Relaxed crystal structures

PbSiO3 (P2/c), relaxed in r2SCAN:
{"group": "P2/c", "cell": {"a": 11.251, "b": 7.06, "c": 13.023, "beta": 119.75}, "sites": [["Pb", "4g", 0.1284, 0.4396, 0.1747], ["Pb", "4g", 0.1998, 0.1942, 0.9002], ["Pb", "4g", 0.4364, 0.1171, 0.3463], ["Si", "4g", 0.1382, 0.0943, 0.6078], ["Si", "4g", 0.2496, 0.3195, 0.4623], ["Si", "4g", 0.4634, 0.3727, 0.8456], ["O", "2a", 0, 0, 0], ["O", "2f", 0.5, 0.7269, 0.25], ["O", "4g", 0.1007, 0.2153, 0.695], ["O", "4g", 0.1413, 0.4555, 0.3567], ["O", "4g", 0.1837, 0.2612, 0.5453], ["O", "4g", 0.2466, 0.0732, 0.1686], ["O", "4g", 0.283, 0.1315, 0.4112], ["O", "4g", 0.3628, 0.4484, 0.2886], ["O", "4g", 0.388, 0.4443, 0.5445], ["O", "4g", 0.4002, 0.2089, 0.8913]]}

SiO2 (P3221), relaxed in PBE0:
{"group": "P3_221", "cell": {"a": 4.985, "c": 5.469}, "sites": [["Si", "3a", 0.4771, 0, "2/3"], ["O", "6c", 0.4161, 0.2547, 0.7963]]}

PbSi2O6 (C2), relaxed in r2SCAN:
{"group": "C2", "cell": {"a": 9.212, "b": 4.821, "c": 5.769, "beta": 91.25}, "sites": [["Pb", "2a", 0, 0.455, 0], ["Si", "4c", 0.2262, 0.7756, 0.652], ["O", "4c", 0.1612, 0.2069, 0.1341], ["O", "4c", 0.0635, 0.7003, 0.732], ["O", "4c", 0.2696, 0.6004, 0.4215]]}

PbSi3O8 (Immm), relaxed in r2SCAN:
{"group": "Immm", "cell": {"a": 6.387, "b": 6.074, "c": 5.741}, "sites": [["Pb", "2a", 0, 0, 0], ["Si", "2c", 0.5, 0.5, 0], ["Si", "4j", 0.5, 0, 0.2434], ["O", "4e", 0.3253, 0, 0], ["O", "4f", 0.1814, 0.5, 0], ["O", "8l", 0, 0.205, 0.2863]]}

PbSi5O12 (C2/m), relaxed in r2SCAN:
{"group": "C2/m", "cell": {"a": 8.23, "b": 6.248, "c": 8.371, "beta": 132.87}, "sites": [["Pb", "2a", 0, 0, 0], ["Si", "4i", -0.0032, 0, 0.3398], ["Si", "4i", 0.4971, 0, 0.1654], ["Si", "2d", 0, 0.5, 0.5], ["O", "4g", 0, 0.3268, 0], ["O", "8j", -0.0182, 0.3132, 0.3211], ["O", "4i", 0.2069, 0, 0.3378], ["O", "4i", 0.795, 0, 0.0586], ["O", "4i", 0.1909, 0, 0.6247]]}

PbSi3O8 (Immm), relaxed in PBE0:
{"group": "Immm", "cell": {"a": 6.37, "b": 6.066, "c": 5.716}, "sites": [["Pb", "2a", 0, 0, 0], ["Si", "2c", 0.5, 0.5, 0], ["Si", "4j", 0.5, 0, 0.2433], ["O", "4e", 0.325, 0, 0], ["O", "4f", 0.1814, 0.5, 0], ["O", "8l", 0, 0.2046, 0.2856]]}
